Relaxed point defects in In7YO12 (R-3)

Each is one defect in a periodic cell, named by the atoms that it adds and removes. Nearby atoms may have rearranged, and its site needn't be the most stable one. Unless it was free, the lattice is the bulk crystal's, which may come from another functional.

In in place of one O atom (In43O71Y6, charge +1), loosely relaxed in r2SCAN:
120
Lattice="8.317 4.8018 0 8.317 -4.8018 0 2.7723 -1.6006 -19.4819" pbc="T T T"
Y 11.13 -3.189 -19.07
Y 8.3 1.621 -19.062
Y 13.861 1.561 -19.081
O 9.086 -3.409 -18.309
O 14.585 -3.363 -18.27
O 6.38 -1.364 -18.314
O 12.001 -1.346 -18.259
O 9.509 -0.051 -18.299
O 15.032 -0.104 -18.269
O 12.232 -4.87 -18.219
O 17.521 -1.373 -18.223
O 11.853 1.447 -18.238
In 8.321 -1.611 -17.669
In 2.778 -1.604 -17.335
In 13.881 -1.602 -17.334
In 5.552 -0.013 -16.755
In 11.109 0.012 -16.746
In 16.631 -0.004 -16.743
O 7.37 -3.011 -16.013
O 10.057 -1.731 -16.007
O 7.572 -0.088 -16.012
O 13.117 -3.05 -15.779
O 4.431 -1.571 -15.77
O 15.52 -1.562 -15.769
O 13.013 -0.198 -15.755
O 10.274 1.759 -15.799
O 10.22 -4.936 -15.735
In 11.201 -3.22 -14.989
In 8.314 1.634 -14.93
In 13.829 1.583 -14.92
In 8.339 -1.581 -14.774
In 13.858 -1.6 -14.208
In 11.082 3.193 -14.241
O 6.351 -1.754 -13.408
O 11.82 -1.846 -13.357
O 9.127 0.114 -13.407
O 6.671 1.584 -13.365
O 12.211 1.609 -13.359
O 9.164 2.951 -13.352
O 11.817 -4.589 -13.35
O 14.654 0.187 -13.326
In 5.513 -0.018 -12.551
In 16.647 -0.094 -12.54
In 11.082 0.011 -12.536
In 8.378 -1.933 -12.288
In 8.305 1.575 -11.778
In 11.236 -3.242 -11.665
In 13.76 1.565 -11.749
O 7.368 -0.248 -11.066
O 9.938 -4.763 -10.96
O 13.185 -3.41 -10.955
O 10.111 -1.535 -10.965
O 4.707 -1.397 -10.962
O 15.838 -1.4 -10.958
O 12.679 -0.087 -10.972
O 10.267 1.356 -10.933
O 7.414 -3.228 -10.811
In 11.059 3.184 -10.081
In 13.905 -1.595 -10.05
In 8.296 -1.555 -9.575
In 5.494 -0.008 -9.339
In 11.132 0.021 -9.337
In 16.645 -0.013 -9.336
O 12.209 -1.641 -8.566
O 6.408 1.759 -8.554
O 3.544 -0.16 -8.549
O 14.676 -0.166 -8.527
O 11.951 1.807 -8.545
O 9.451 3.179 -8.531
O 9.088 -3.075 -8.346
O 6.619 -1.491 -8.315
O 9.252 -0.174 -8.334
In 5.548 -3.204 -7.615
In 11.094 -3.203 -7.614
In 8.327 1.612 -7.614
In 2.778 -1.596 -6.949
In 13.867 -1.606 -6.948
In 8.33 -1.6 -6.656
O 10.285 -4.627 -6.079
O 7.178 -3.232 -6.052
O 12.752 -3.209 -6.111
O 4.713 -1.789 -6.073
O 13.038 0.171 -6.115
O 9.976 1.62 -6.074
O 7.498 3.028 -6.102
O 10.318 -1.782 -6.048
O 7.493 0.214 -6.049
In 5.532 -0.005 -5.239
In 11.107 0.024 -5.233
In 16.653 -0.02 -5.234
In 11.108 -3.203 -4.53
In 8.319 1.609 -4.529
In 13.864 1.589 -4.531
O 9.152 -3.367 -3.69
O 6.382 -1.434 -3.691
O 11.926 -1.432 -3.675
O 3.897 0.005 -3.672
O 9.434 -0.002 -3.689
O 14.983 -0.002 -3.673
O 6.375 1.43 -3.672
O 11.931 1.423 -3.669
O 9.143 3.369 -3.675
In 2.782 -1.603 -2.817
In 8.323 -1.601 -2.801
In 13.869 -1.605 -2.803
In 8.322 -4.802 -2.163
In 5.554 -0.001 -2.167
In 11.096 -0.006 -2.16
O 7.6 -3.04 -1.252
O 4.41 -1.53 -1.255
O 9.937 -1.523 -1.266
O 1.898 -0.252 -1.262
O 12.987 -0.249 -1.255
O 10.355 1.76 -1.272
O 7.442 -0.232 -1.244
O 4.81 1.747 -1.234
O 7.161 3.291 -1.249
Y 11.086 -3.209 -0.505
Y 8.326 1.616 -0.5
Y 13.885 1.586 -0.502

In in place of one O atom (In43O71Y6, charge +3), relaxed in r2SCAN:
120
Lattice="8.317 4.8018 0 8.317 -4.8018 0 2.7723 -1.6006 -19.4819" pbc="T T T"
Y 11.08 -3.214 -19.413
Y 8.312 1.593 -19.04
Y 13.848 1.597 -19.031
O 14.603 -3.381 -18.244
O 6.397 -1.367 -18.212
O 17.495 -1.369 -18.23
O 9.474 -0.08 -18.223
O 15.031 -0.052 -18.212
O 11.827 1.396 -18.22
O 12.092 -4.689 -18.052
O 9.296 -3.354 -18.059
O 11.854 -1.593 -18.06
In 8.311 -1.595 -17.328
In 13.888 -1.611 -17.332
In 11.066 3.165 -17.326
In 5.592 -0.037 -16.636
In 11.075 0.035 -16.63
In 16.587 -0.032 -16.641
In 11.118 -3.221 -16.473
O 13.081 -3.058 -15.803
O 7.482 -3.02 -15.781
O 4.423 -1.641 -15.834
O 15.497 -1.622 -15.775
O 7.53 -0.17 -15.783
O 13.044 -0.174 -15.822
O 10.237 1.792 -15.777
O 10.212 -4.96 -15.743
O 9.982 -1.612 -15.743
In 8.303 1.617 -14.877
In 13.845 1.581 -14.896
In 8.26 -1.572 -14.236
In 13.802 -1.628 -14.237
In 11.095 3.196 -14.238
O 11.916 -4.705 -13.376
O 9.127 0.168 -13.356
O 14.661 0.161 -13.352
O 6.643 1.605 -13.354
In 10.537 -3.18 -13.345
O 6.349 -1.762 -13.346
O 11.93 -1.676 -13.335
O 12.212 1.611 -13.349
O 9.14 3.03 -13.343
In 5.477 0.034 -12.485
In 11.091 0.019 -12.482
In 16.586 -0.023 -12.485
In 5.526 -3.179 -11.795
In 8.292 1.587 -11.817
O 9.968 -4.8 -10.959
O 10.204 -1.471 -10.998
O 7.484 -3.398 -10.931
O 13.079 -3.348 -10.905
O 4.723 -1.409 -10.902
O 15.842 -1.42 -10.939
O 7.16 0.022 -10.944
O 12.714 0.04 -10.881
O 10.232 1.385 -10.937
In 11.114 -3.195 -10.239
In 8.258 -1.574 -10.125
In 13.901 -1.553 -10.12
In 11.073 3.154 -10.136
In 5.578 0.012 -9.363
In 11.06 0.043 -9.365
In 16.609 -0.021 -9.362
O 9.299 -3.05 -8.662
O 12.061 -1.736 -8.673
O 3.518 0.016 -8.668
O 6.686 -1.614 -8.543
O 9.117 -0.194 -8.533
O 14.65 -0.188 -8.531
O 6.352 1.814 -8.513
O 11.892 1.827 -8.542
O 9.453 3.203 -8.538
In 8.313 1.604 -7.683
In 13.845 1.608 -7.704
In 11.066 -3.191 -7.383
In 8.286 -1.566 -6.98
In 13.892 -1.6 -6.961
In 11.057 3.183 -6.979
O 7.203 -3.214 -6.174
O 4.712 -1.75 -6.18
O 12.996 0.173 -6.19
O 7.466 0.197 -6.135
O 9.949 1.584 -6.138
O 7.519 3.035 -6.132
O 12.742 -3.146 -6.046
O 10.189 -1.782 -6.028
O 1.978 0.135 -6.043
In 5.529 0.002 -5.266
In 11.076 0.014 -5.26
In 16.626 -0.003 -5.259
In 8.298 1.616 -4.579
In 13.842 1.587 -4.611
In 11.095 -3.199 -4.424
O 6.335 -1.435 -3.76
O 9.122 -3.398 -3.717
O 11.924 -1.4 -3.712
O 3.875 -0.021 -3.668
O 9.435 0.029 -3.723
O 14.959 -0.009 -3.745
O 6.35 1.43 -3.719
O 11.916 1.442 -3.702
O 9.136 3.361 -3.677
In 8.297 -1.593 -2.99
In 13.865 -1.601 -2.817
In 11.074 3.185 -2.774
In 5.533 -0.005 -2.192
In 11.086 -0.002 -2.188
In 16.617 -0.009 -2.189
O 7.47 -3.04 -1.384
O 9.968 -1.62 -1.392
O 7.475 -0.175 -1.381
O 12.973 -0.245 -1.254
O 4.796 1.754 -1.261
O 7.155 3.276 -1.256
O 4.406 -1.514 -1.205
O 1.857 -0.225 -1.205
O 10.344 1.72 -1.197
Y 11.138 -3.211 -0.424
Y 8.288 1.635 -0.434
Y 13.823 1.553 -0.435

In in place of one O atom (In43O71Y6, charge +5), loosely relaxed in r2SCAN:
120
Lattice="8.317 4.8018 0 8.317 -4.8018 0 2.7723 -1.6006 -19.4819" pbc="T T T"
Y 8.291 1.626 -19.078
Y 13.821 1.587 -19.064
Y 11.087 -3.2 -18.771
O 6.385 -1.378 -18.278
O 14.99 -0.072 -18.265
O 12.234 -4.907 -18.163
O 9.026 -3.373 -18.196
O 14.606 -3.36 -18.239
O 17.492 -1.381 -18.198
O 11.965 -1.33 -18.194
O 9.443 -0.027 -18.23
O 11.813 1.453 -18.237
In 8.283 -1.574 -17.431
In 13.874 -1.595 -17.311
In 11.064 3.177 -17.272
In 5.539 -0.009 -16.668
In 11.082 0.009 -16.662
In 16.608 -0.001 -16.659
O 9.982 -1.664 -15.859
O 7.422 -3.014 -15.842
O 13.039 -3.039 -15.797
O 15.503 -1.581 -15.773
O 13.018 -0.178 -15.771
O 7.51 -0.141 -15.832
O 10.233 -4.948 -15.73
O 4.439 -1.593 -15.724
O 10.256 1.741 -15.715
In 11.121 -3.196 -14.906
In 8.285 1.622 -14.912
In 13.838 1.574 -14.914
In 8.311 -1.611 -14.465
In 13.855 -1.594 -14.237
In 11.077 3.203 -14.207
O 11.884 -4.617 -13.351
O 11.905 -1.804 -13.388
O 14.662 0.189 -13.357
O 6.687 1.625 -13.364
O 9.129 2.984 -13.359
O 12.239 1.635 -13.345
O 9.292 -3.055 -13.175
O 6.539 -1.751 -13.199
O 9.052 -0.004 -13.193
In 5.539 0.032 -12.597
In 11.124 -0.001 -12.578
In 16.608 -0.042 -12.551
In 11.111 -3.237 -11.794
In 8.327 1.65 -11.771
In 13.821 1.587 -11.798
In 8.339 -1.601 -11.505
O 9.974 -4.861 -11.015
O 13.058 -3.321 -10.989
O 10.341 -1.425 -11.006
O 10.304 1.439 -11.006
O 7.421 -3.36 -10.875
O 4.767 -1.405 -10.898
O 15.799 -1.397 -10.933
O 7.153 0.03 -10.939
O 12.722 0.01 -10.946
In 13.85 -1.541 -10.107
In 11.105 3.185 -10.104
In 8.339 -4.798 -9.459
In 11.052 -0.018 -9.484
In 5.509 0.129 -9.541
O 9.388 -3.146 -8.759
O 9.066 0.03 -8.776
O 12.199 -1.57 -8.506
O 3.725 -0.253 -8.485
O 14.713 -0.167 -8.49
O 11.892 1.736 -8.503
O 6.341 1.784 -8.539
O 9.473 3.239 -8.517
In 8.481 -1.63 -7.818
In 11.178 -3.277 -7.711
In 8.312 1.647 -7.709
In 13.732 1.435 -7.576
In 13.845 -1.644 -6.996
In 11.061 3.172 -6.971
O 7.363 -3.074 -6.46
O 7.381 -0.133 -6.431
O 10.09 -1.703 -6.224
O 10.272 -4.611 -6.117
O 12.685 -3.183 -6.11
O 4.731 -1.875 -6.105
O 9.889 1.572 -6.092
O 7.47 2.959 -6.126
O 13.067 0.117 -6.031
In 16.6 -0.019 -5.379
In 5.481 -0.005 -5.346
In 11.066 -0.016 -5.301
In 8.232 -1.592 -5.098
In 11.097 -3.252 -4.548
In 8.322 1.714 -4.504
In 13.706 1.559 -4.438
O 9.051 -3.174 -3.827
O 6.494 -1.522 -3.794
O 3.914 -0.061 -3.772
O 9.198 -0.118 -3.802
O 14.993 0.024 -3.803
O 6.353 1.372 -3.798
O 9.141 3.49 -3.769
O 11.824 -1.422 -3.739
O 11.755 1.406 -3.74
In 13.83 -1.612 -2.857
In 11.05 3.219 -2.796
In 8.285 -1.592 -2.371
In 5.475 0.041 -2.164
In 16.586 -0.039 -2.168
In 11.114 0.014 -2.121
O 4.391 -1.573 -1.352
O 13.052 -0.173 -1.365
O 7.141 3.19 -1.368
O 1.886 -0.189 -1.34
O 4.703 1.804 -1.342
O 10.26 1.768 -1.338
O 7.634 -3.126 -1.12
O 9.939 -1.41 -1.114
O 7.284 -0.258 -1.114
Y 5.549 -3.173 -0.382
Y 11.043 -3.193 -0.393
Y 8.287 1.581 -0.389

In in place of one O atom (In43O71Y6, charge +2, atomic moments summing to 0.8 μB), loosely relaxed in r2SCAN:
120
Lattice="8.317 4.8018 0 8.317 -4.8018 0 2.7723 -1.6006 -19.4819" pbc="T T T"
Y 11.134 -3.192 -19.076
Y 8.298 1.622 -19.067
Y 13.859 1.558 -19.085
O 9.093 -3.413 -18.298
O 14.584 -3.363 -18.265
O 6.377 -1.368 -18.306
O 15.031 -0.102 -18.262
O 9.508 -0.045 -18.289
O 12.23 -4.871 -18.212
O 11.996 -1.35 -18.249
O 17.52 -1.379 -18.211
O 11.856 1.445 -18.224
In 8.322 -1.612 -17.687
In 13.88 -1.602 -17.334
In 11.095 3.196 -17.331
In 5.551 -0.012 -16.758
In 11.108 0.01 -16.743
In 16.632 -0.006 -16.742
O 7.368 -3.015 -16.002
O 10.056 -1.727 -15.988
O 7.568 -0.073 -16.005
O 13.125 -3.052 -15.763
O 4.432 -1.566 -15.753
O 15.518 -1.556 -15.753
O 10.275 1.754 -15.772
O 10.216 -4.941 -15.717
O 13.009 -0.202 -15.738
In 11.205 -3.221 -14.995
In 8.311 1.641 -14.929
In 13.825 1.583 -14.925
In 8.327 -1.576 -14.792
In 13.862 -1.597 -14.207
In 11.078 3.195 -14.238
O 6.383 -1.749 -13.397
O 9.121 0.089 -13.387
O 11.814 -4.588 -13.339
O 11.823 -1.843 -13.347
O 14.664 0.195 -13.317
O 6.676 1.586 -13.348
O 12.217 1.618 -13.346
O 9.157 2.96 -13.334
In 5.509 -0.014 -12.552
In 16.631 -0.09 -12.509
In 11.093 0.014 -12.533
In 8.379 -1.884 -12.286
In 8.306 1.577 -11.774
In 11.228 -3.238 -11.673
In 13.767 1.57 -11.748
O 7.366 -0.238 -11.051
O 9.934 -4.763 -10.965
O 13.174 -3.409 -10.953
O 10.115 -1.531 -10.962
O 4.709 -1.395 -10.963
O 12.685 -0.081 -10.968
O 15.834 -1.409 -10.945
O 10.267 1.361 -10.938
O 7.435 -3.243 -10.841
In 11.062 3.185 -10.081
In 13.898 -1.598 -10.044
In 8.3 -1.569 -9.576
In 5.494 -0.009 -9.338
In 11.13 0.024 -9.335
In 16.645 -0.022 -9.323
O 12.205 -1.641 -8.572
O 3.54 -0.159 -8.561
O 6.407 1.756 -8.562
O 11.95 1.808 -8.555
O 14.674 -0.165 -8.535
O 9.452 3.172 -8.54
O 9.09 -3.084 -8.352
O 6.616 -1.499 -8.332
O 9.248 -0.174 -8.345
In 11.096 -3.204 -7.613
In 8.326 1.609 -7.613
In 13.862 1.598 -7.614
In 2.778 -1.598 -6.947
In 13.867 -1.606 -6.944
In 8.329 -1.6 -6.651
O 10.283 -4.628 -6.091
O 7.177 -3.234 -6.065
O 12.753 -3.211 -6.123
O 4.715 -1.787 -6.086
O 10.32 -1.781 -6.06
O 7.49 0.214 -6.061
O 13.035 0.172 -6.126
O 9.975 1.616 -6.087
O 7.5 3.03 -6.117
In 5.531 -0.004 -5.238
In 11.107 0.023 -5.231
In 16.653 -0.02 -5.233
In 11.107 -3.202 -4.529
In 8.32 1.608 -4.528
In 13.865 1.589 -4.53
O 9.15 -3.366 -3.703
O 6.385 -1.432 -3.703
O 11.928 -1.431 -3.687
O 3.896 0.003 -3.683
O 9.434 -0.006 -3.701
O 14.983 -0.005 -3.686
O 6.373 1.43 -3.684
O 11.93 1.424 -3.68
O 9.145 3.37 -3.688
In 2.781 -1.604 -2.818
In 8.323 -1.602 -2.802
In 13.869 -1.606 -2.805
In 8.322 -4.803 -2.167
In 5.554 -0.003 -2.171
In 11.097 -0.006 -2.163
O 7.599 -3.041 -1.258
O 4.412 -1.532 -1.257
O 9.94 -1.528 -1.273
O 1.898 -0.253 -1.267
O 12.989 -0.247 -1.261
O 10.352 1.758 -1.276
O 7.162 3.289 -1.253
O 7.442 -0.231 -1.247
O 4.81 1.745 -1.238
Y 5.569 -3.216 -0.5
Y 11.088 -3.213 -0.506
Y 8.325 1.614 -0.498

In in place of one O atom (In43O71Y6, charge +4, atomic moments summing to 0.7 μB), loosely relaxed in r2SCAN:
120
Lattice="8.317 4.8018 0 8.317 -4.8018 0 2.7723 -1.6006 -19.4819" pbc="T T T"
Y 8.308 1.62 -19.061
Y 13.842 1.588 -19.08
Y 11.105 -3.205 -18.833
O 6.395 -1.379 -18.274
O 15.006 -0.07 -18.258
O 12.245 -4.907 -18.174
O 9.052 -3.379 -18.202
O 14.613 -3.365 -18.231
O 17.51 -1.381 -18.192
O 11.978 -1.341 -18.202
O 9.468 -0.041 -18.23
O 11.838 1.447 -18.229
In 8.298 -1.585 -17.446
In 13.882 -1.597 -17.315
In 11.082 3.176 -17.276
In 5.545 -0.011 -16.676
In 11.091 0.001 -16.671
In 16.62 -0.006 -16.669
O 7.423 -3.022 -15.852
O 9.988 -1.668 -15.86
O 13.045 -3.044 -15.792
O 15.511 -1.586 -15.77
O 13.022 -0.188 -15.771
O 7.52 -0.141 -15.844
O 10.239 -4.958 -15.728
O 4.446 -1.595 -15.723
O 10.259 1.734 -15.718
In 11.122 -3.203 -14.907
In 8.289 1.615 -14.904
In 13.839 1.566 -14.913
In 8.31 -1.617 -14.483
In 13.855 -1.605 -14.234
In 11.075 3.197 -14.206
O 11.879 -4.622 -13.351
O 11.903 -1.808 -13.383
O 14.654 0.184 -13.362
O 6.682 1.608 -13.361
O 12.23 1.622 -13.351
O 9.127 2.977 -13.353
O 9.293 -3.067 -13.199
O 6.535 -1.754 -13.209
O 9.048 -0.014 -13.201
In 5.528 0.023 -12.563
In 11.116 -0.008 -12.554
In 16.599 -0.046 -12.542
In 11.116 -3.242 -11.789
In 8.304 1.644 -11.758
In 13.798 1.579 -11.787
In 8.324 -1.61 -11.554
O 9.945 -4.833 -10.999
O 13.061 -3.349 -10.981
O 10.315 -1.446 -10.998
O 10.276 1.424 -11.001
O 7.413 -3.368 -10.906
O 4.724 -1.406 -10.922
O 15.784 -1.394 -10.943
O 7.155 0.01 -10.92
O 12.702 -0.004 -10.941
In 13.838 -1.563 -10.094
In 11.065 3.187 -10.098
In 5.466 0.087 -9.478
In 8.316 -4.786 -9.438
In 11.019 -0.037 -9.449
O 9.179 -3.086 -8.601
O 9.104 -0.016 -8.647
O 12.185 -1.588 -8.526
O 3.6 -0.174 -8.521
O 14.685 -0.175 -8.509
O 6.349 1.776 -8.548
O 11.855 1.754 -8.526
O 9.439 3.241 -8.523
In 7.892 -1.574 -8.161
In 11.04 -3.182 -7.669
In 8.321 1.64 -7.687
In 13.731 1.488 -7.643
In 13.836 -1.647 -7.003
In 11.055 3.218 -6.98
O 7.381 -0.104 -6.417
O 7.249 -3.144 -6.259
O 10.257 -4.608 -6.094
O 12.705 -3.203 -6.129
O 4.711 -1.833 -6.134
O 10.262 -1.744 -6.1
O 13.078 0.141 -6.087
O 9.914 1.605 -6.073
O 7.464 2.952 -6.115
In 5.499 0 -5.332
In 11.12 0.024 -5.289
In 16.605 -0.036 -5.343
In 8.344 -1.604 -5.245
In 11.13 -3.211 -4.552
In 13.814 1.576 -4.536
In 8.332 1.7 -4.509
O 9.074 -3.176 -3.815
O 6.55 -1.481 -3.84
O 9.243 -0.12 -3.834
O 15.005 0.011 -3.752
O 6.374 1.39 -3.766
O 11.889 -1.406 -3.692
O 3.93 -0.034 -3.75
O 11.86 1.417 -3.731
O 9.157 3.465 -3.741
In 2.772 -1.59 -2.817
In 13.862 -1.603 -2.825
In 8.302 -1.591 -2.448
In 5.508 0.038 -2.173
In 16.617 -0.028 -2.167
In 11.144 0.012 -2.136
O 4.417 -1.563 -1.336
O 1.914 -0.196 -1.332
O 13.051 -0.195 -1.299
O 4.749 1.788 -1.302
O 10.288 1.763 -1.344
O 7.169 3.215 -1.323
O 7.645 -3.106 -1.137
O 9.952 -1.423 -1.146
O 7.328 -0.256 -1.138
Y 5.568 -3.183 -0.397
Y 11.069 -3.188 -0.412
Y 8.309 1.582 -0.403
